Relaxed structures from a DFT study of tricarbonyl(2,3-dimethylbutadiene)ruthenium adsorbed on Mo(110), with half a layer of O in threefold hollows (2×1)

They can include metastable forms and reference structures, such as a clean host or a free molecule. Learned potentials proposed many of the starting structures, and made any amorphous part.

A slab (C9H10Mo64O11Ru), relaxed in vdW-DF2 with the first 32 atoms held:
95
Lattice="11.1831 0 0 -3.7277 10.5435 0 0 0 29.7772" pbc="T T F"
Mo 0.932 1.318 5.134
Mo 3.727 1.318 5.134
Mo 6.523 1.318 5.134
Mo 9.319 1.318 5.134
Mo 0 3.954 5.134
Mo 2.796 3.954 5.134
Mo 5.592 3.954 5.134
Mo 8.387 3.954 5.134
Mo -0.932 6.59 5.134
Mo 1.864 6.59 5.134
Mo 4.66 6.59 5.134
Mo 7.456 6.59 5.134
Mo -1.864 9.226 5.134
Mo 0.932 9.226 5.134
Mo 3.727 9.226 5.134
Mo 6.523 9.226 5.134
Mo 0 0 7.417
Mo 2.796 0 7.417
Mo 5.592 0 7.417
Mo 8.387 0 7.417
Mo -0.932 2.636 7.417
Mo 1.864 2.636 7.417
Mo 4.66 2.636 7.417
Mo 7.456 2.636 7.417
Mo -1.864 5.272 7.417
Mo 0.932 5.272 7.417
Mo 3.727 5.272 7.417
Mo 6.523 5.272 7.417
Mo -2.796 7.907 7.417
Mo 0 7.907 7.417
Mo 2.796 7.907 7.417
Mo 5.592 7.907 7.417
Mo 0.926 1.324 9.723
Mo 3.736 1.338 9.693
Mo 9.301 1.338 9.661
Mo 6.525 1.367 9.721
Mo -0.005 3.962 9.722
Mo 2.81 3.954 9.711
Mo 5.598 3.971 9.748
Mo 8.375 3.987 9.652
Mo -0.937 6.59 9.726
Mo 1.843 6.61 9.697
Mo 7.433 6.619 9.661
Mo -1.859 9.231 9.73
Mo 0.925 9.219 9.694
Mo 6.499 9.24 9.668
Mo 4.635 6.616 9.755
Mo 3.705 9.251 9.77
Mo 11.02 0.084 11.919
Mo 10.121 2.725 11.918
Mo 3.607 5.385 11.944
Mo 9.197 5.365 11.907
Mo 8.249 7.979 11.926
Mo 5.417 0.075 11.955
Mo 1.833 2.561 11.968
Mo 7.482 2.615 11.955
Mo 0.945 5.227 11.989
Mo 6.552 5.222 11.982
Mo 0.011 7.859 12.024
Mo 2.69 7.931 12.039
Mo 5.622 7.868 12.002
Mo -0.966 10.502 11.981
Mo 4.691 10.492 12.002
Mo 4.508 2.654 12.294
O 1.3 0.881 13.132
O 0.404 3.552 13.12
O -0.546 6.147 13.128
O 5.122 6.188 13.143
O -1.502 8.815 13.119
O 7.11 0.997 13.236
O 6.223 3.625 13.218
O 4.232 8.822 13.183
C 1.551 9.494 13.791
C 3.495 3.289 13.965
O 1.347 8.295 14.094
Ru 5.453 0.706 14.675
H 8.544 2.792 14.882
O 3.056 3.658 14.984
H 8.927 0.609 15.098
C 3.763 0.533 15.524
H 7.948 4.157 15.829
H 4.653 9.641 15.826
C 8.199 3.098 15.872
C 8.487 0.169 15.991
O 2.743 0.41 16.058
C 7.008 2.279 16.338
C 7.152 0.793 16.373
H 5.76 3.983 16.545
H 9.045 2.967 16.554
C 5.851 2.913 16.67
H 9.197 0.323 16.812
H 2.582 9.443 16.906
C 2.428 10.513 16.885
H 4.995 2.415 17.101
H 5.371 0.341 17.526
